Relaxed surfaces of Ba3RhO5 (Immm)

Miller indices refer to the conventional cell with roughly a = 3.9 Å, b = 6.2 Å, c = 12.5 Å. A slab's termination, or an adsorbate's site, needn't be the most stable one. Unless it was free, the lattice is the bulk crystal's, which may come from another functional.

A (001) slab (6 Ba, 10 O and 2 Rh atoms, net moment 2 μB), relaxed in r2SCAN:
18
Lattice="3.8887 0 0 0 6.1487 0 0 0 27.3592" pbc="T T F"
Ba 1.944 0 8.069
O 0 1.41 9.099
O 0 4.739 9.099
Ba 1.944 3.074 10.44
O 1.944 0 10.54
Rh 0 0 10.602
O 0 1.446 12.049
O 0 4.703 12.049
Ba 1.944 0 13.234
Ba 0 3.074 14.125
O 1.944 1.628 15.31
O 1.944 4.521 15.31
O 0 3.074 16.819
Rh 1.944 3.074 16.757
Ba 0 0 16.919
O 1.944 1.664 18.26
O 1.944 4.484 18.26
Ba 0 3.074 19.29

A (011) slab (12 Ba, 20 O and 4 Rh atoms, net moment 4 μB), relaxed in r2SCAN with the first 10 atoms held:
36
Lattice="7.2222 0 0 -2.0938 7.4903 0 0 0 26.831" pbc="T T F"
Ba 5.186 3.469 11.833
Ba 4.139 7.214 11.833
O 0.127 2.054 12.613
O -0.92 5.8 12.613
Ba 2.617 0.732 13.416
Ba 1.57 4.477 13.416
O 4.061 3.154 14.218
O 3.014 6.899 14.218
Ba 6.224 1.74 14.998
Ba 5.177 5.485 14.998
Ba 0.372 0.07 8.326
O 1.573 2.272 8.765
O 0.45 6.371 8.758
Ba 2.367 4.693 9.282
Ba 3.672 1.044 9.531
O 6.191 1.565 10.022
O 4.991 5.613 10.002
O 0.211 4.097 10.582
Rh 0.808 2.256 10.681
Rh -0.244 5.976 10.68
O 1.478 0.414 10.854
O 2.684 2.867 11.295
O 1.656 6.422 11.299
O 1.504 2.341 15.536
O 0.438 6.277 15.532
O 2.709 4.795 15.977
O 3.977 1.111 16.249
Rh 3.38 2.952 16.15
Rh 2.338 6.722 16.151
O 5.219 3.644 16.809
O 4.325 7.085 16.829
Ba 0.516 4.165 17.3
Ba 1.821 0.515 17.549
O 2.615 2.936 18.066
O 1.644 6.328 18.073
Ba 3.816 5.139 18.505

A (110) slab (24 Ba, 40 O and 8 Rh atoms, net moment 12 μB), relaxed in r2SCAN with the first 22 atoms held:
72
Lattice="7.2752 0 0 0 12.4785 0 0 0 28.9464" pbc="T T F"
Ba 2.079 0 12.83
Rh 5.716 0 12.83
Rh 2.079 6.239 12.83
Ba 5.716 6.239 12.83
O 4.489 1.477 13.606
O 0.851 4.762 13.606
O 0.851 7.716 13.606
O 4.489 11.001 13.606
O 6.756 0 14.473
Ba 6.756 2.66 14.473
Ba 3.118 3.579 14.473
O 3.118 6.239 14.473
Ba 3.118 8.899 14.473
Ba 6.756 9.819 14.473
O 1.747 1.477 15.34
O 5.384 4.762 15.34
O 5.384 7.716 15.34
O 1.747 11.001 15.34
Rh 0.52 0 16.116
Ba 4.157 0 16.116
Ba 0.52 6.239 16.116
Rh 4.157 6.239 16.116
Ba 6.15 3.804 7.807
Ba 6.15 8.674 7.807
O 5.676 6.239 7.939
O 5.096 1.418 8.822
O 0.925 4.791 8.754
O 0.925 7.688 8.754
O 5.096 11.061 8.822
Rh 3.774 0 9.385
Rh 7.031 6.239 9.494
Ba 3.402 6.239 9.728
Ba 7.25 0 9.788
O 2.447 1.365 9.988
O 2.447 11.114 9.988
O 5.88 4.741 10.256
O 5.88 7.737 10.256
Ba 1.027 3.589 11.037
Ba 1.027 8.889 11.037
Ba 4.581 2.61 11.108
Ba 4.581 9.868 11.108
O 0.987 6.239 11.18
O 4.54 0 11.331
O 6.953 1.487 12
O 3.267 4.755 12.005
O 3.267 7.723 12.005
O 6.953 10.992 12
O 6.606 1.484 16.942
O 2.921 4.753 16.946
O 2.921 7.726 16.946
O 6.606 10.995 16.942
O 5.333 6.239 17.616
O 1.611 0 17.766
Ba 5.292 3.629 17.838
Ba 5.292 8.849 17.838
Ba 1.572 2.65 17.909
Ba 1.572 9.829 17.909
O 3.994 1.498 18.691
O 3.994 10.98 18.691
O 0.151 4.874 18.958
O 0.151 7.604 18.958
Ba 6.472 0 19.218
Ba 2.623 6.239 19.159
Rh 2.843 0 19.452
Rh 6.1 6.239 19.562
O 4.777 4.821 20.124
O 4.777 7.657 20.124
O 1.673 1.449 20.193
O 1.673 11.03 20.193
O 4.197 0 21.007
Ba 3.723 2.435 21.14
Ba 3.723 10.043 21.14

A (012) slab (15 Ba, 25 O and 5 Rh atoms, net moment 5 μB), relaxed in r2SCAN:
45
Lattice="3.8887 0 0 0 17.5197 0 0 0 25.2042" pbc="T T F"
Ba 1.944 11.023 7.861
O 0 12.562 8.106
O 0 17.323 8.236
O 0 6.546 8.28
Ba 1.944 1.716 8.391
O 1.944 4.484 8.463
Rh 1.944 6.548 8.506
O 1.944 8.49 8.48
Ba 1.944 15.41 8.454
Ba 0 4.508 10.079
O 0 1.936 10.258
O 0 15.306 10.349
Rh 0 17.411 10.346
O 1.944 17.376 10.275
O 1.944 6.465 10.439
Ba 0 8.694 10.451
O 1.944 10.803 10.512
Ba 0 12.644 10.705
Ba 1.944 15.53 12.244
O 0 17.431 12.425
Ba 1.944 2.03 12.602
O 1.944 8.716 12.635
O 0 10.79 12.602
Rh 1.944 10.79 12.602
O 1.944 12.864 12.57
O 0 4.148 12.78
Ba 1.944 6.05 12.961
Ba 0 8.936 14.499
O 1.944 10.777 14.692
Ba 0 12.885 14.753
O 1.944 15.114 14.765
O 0 2.124 14.947
Rh 0 4.168 14.858
O 1.944 4.204 14.929
O 0 6.274 14.855
Ba 0 17.071 15.125
O 1.944 13.09 16.724
Rh 1.944 15.032 16.699
O 1.944 17.096 16.742
Ba 1.944 2.344 16.813
Ba 1.944 6.17 16.75
O 0 15.034 16.924
O 0 4.257 16.968
O 0 9.018 17.098
Ba 1.944 10.557 17.344
